Relaxed point defects in Sc4Si3 (I-43d)

Each is one defect in a periodic cell, named by the atoms that it adds and removes. Nearby atoms may have rearranged, and its site needn't be the most stable one. Unless it was free, the lattice is the bulk crystal's, which may come from another functional.

One interstitial He atom (HeSc32Si24), relaxed in r2SCAN with the lattice free:
57
Lattice="0 8.1953 -8.1762 8.1938 0.0221 8.1983 16.3877 16.3905 -16.3525" pbc="T T T"
Sc 15.812 21.137 -20.991
Si 15.347 20.514 -18.399
Si 20.477 22.57 -17.367
Sc 11.728 16.974 -16.93
Si 14.335 17.422 -16.359
Si 18.443 19.475 -16.352
Sc 16.951 16.967 -15.787
Sc 15.812 19.891 -15.806
Sc 13.76 14.937 -14.876
Si 11.241 16.417 -14.31
Si 21.495 20.544 -14.3
Sc 18.983 19.04 -13.735
Si 16.373 18.48 -13.279
Sc 7.629 12.894 -12.864
Sc 16.951 15.866 -12.834
Si 10.237 13.349 -12.267
Si 14.335 15.411 -12.262
Sc 12.847 12.885 -11.704
Sc 19.917 15.862 -11.697
Si 20.478 18.481 -11.233
Sc 9.671 10.836 -10.787
Sc 23.095 17.91 -10.781
Si 7.174 12.319 -10.222
Si 17.41 16.428 -10.231
Sc 17.868 13.799 -9.667
Sc 14.901 14.945 -9.642
Si 12.284 14.374 -9.19
Sc 3.529 8.776 -8.748
Sc 12.847 11.753 -8.741
Si 6.139 9.254 -8.186
Si 10.237 11.289 -8.177
Sc 8.784 8.767 -7.663
Si 16.394 14.27 -7.236
Sc 18.986 13.814 -6.691
Si 3.059 8.221 -6.134
He 7.579 8.221 -6.134
Si 13.301 12.312 -6.123
Sc 13.76 9.701 -5.569
Sc 10.792 10.846 -5.555
Si 8.2 10.39 -5.01
Sc 8.784 7.676 -4.605
Si 2.056 5.163 -4.093
Si 6.139 7.189 -4.082
Sc 4.661 4.688 -3.529
Sc 11.727 7.664 -3.515
Si 12.283 10.285 -3.056
Sc 1.48 2.643 -2.601
Sc 14.899 9.73 -2.608
Si 9.216 8.232 -2.016
Sc 9.671 5.607 -1.481
Sc 6.705 6.735 -1.461
Sc 4.661 3.56 -0.563
Sc 7.629 3.549 0.596
Si 8.179 6.18 1.033
Sc 10.789 5.62 1.489
Sc 13.735 6.713 1.483
Sc 5.542 1.557 2.623
